Relaxed crystal structures

CaAuSb (P63/mmc), relaxed in PBE:
{"group": "P6_3/mmc", "cell": {"a": 4.692, "c": 8.233}, "sites": [["Ca", "2a", 0, 0, 0], ["Au", "2c", "1/3", "2/3", 0.25], ["Sb", "2d", "1/3", "2/3", 0.75]]}

BaAlSi (P63/mmc), relaxed in PBE:
{"group": "P6_3/mmc", "cell": {"a": 4.312, "c": 10.337}, "sites": [["Ba", "2a", 0, 0, 0], ["Al", "2c", "1/3", "2/3", 0.25], ["Si", "2d", "1/3", "2/3", 0.75]]}

CsPtSb (P63/mmc), relaxed in PBE:
{"group": "P6_3/mmc", "cell": {"a": 4.499, "c": 12.241}, "sites": [["Cs", "2a", 0, 0, 0], ["Pt", "2c", "1/3", "2/3", 0.25], ["Sb", "2d", "1/3", "2/3", 0.75]]}

KPtSb (P63/mmc), relaxed in PBE:
{"group": "P6_3/mmc", "cell": {"a": 4.472, "c": 10.864}, "sites": [["K", "2a", 0, 0, 0], ["Pt", "2c", "1/3", "2/3", 0.25], ["Sb", "2d", "1/3", "2/3", 0.75]]}

LiBaPt (P63/mmc), relaxed in PBE:
{"group": "P6_3/mmc", "cell": {"a": 4.495, "c": 8.832}, "sites": [["Ba", "2a", 0, 0, 0], ["Li", "2c", "1/3", "2/3", 0.25], ["Pt", "2d", "1/3", "2/3", 0.75]]}

LiBaN (P63/mmc), relaxed in PBE:
{"group": "P6_3/mmc", "cell": {"a": 3.893, "c": 7.915}, "sites": [["Ba", "2a", 0, 0, 0], ["Li", "2c", "1/3", "2/3", 0.25], ["N", "2d", "1/3", "2/3", 0.75]]}

LiBaRh (P63/mmc), relaxed in PBE:
{"group": "P6_3/mmc", "cell": {"a": 4.435, "c": 8.609}, "sites": [["Ba", "2a", 0, 0, 0], ["Li", "2c", "1/3", "2/3", 0.25], ["Rh", "2d", "1/3", "2/3", 0.75]]}

BaNiP (P63/mmc), relaxed in PBE:
{"group": "P6_3/mmc", "cell": {"a": 4.001, "c": 9.623}, "sites": [["Ba", "2a", 0, 0, 0], ["Ni", "2c", "1/3", "2/3", 0.25], ["P", "2d", "1/3", "2/3", 0.75]]}

LiSrPt (P63/mmc), relaxed in PBE:
{"group": "P6_3/mmc", "cell": {"a": 4.426, "c": 8.226}, "sites": [["Sr", "2a", 0, 0, 0], ["Li", "2c", "1/3", "2/3", 0.25], ["Pt", "2d", "1/3", "2/3", 0.75]]}

NaBaPt (P63/mmc), relaxed in PBE:
{"group": "P6_3/mmc", "cell": {"a": 4.946, "c": 8.261}, "sites": [["Ba", "2a", 0, 0, 0], ["Na", "2c", "1/3", "2/3", 0.25], ["Pt", "2d", "1/3", "2/3", 0.75]]}
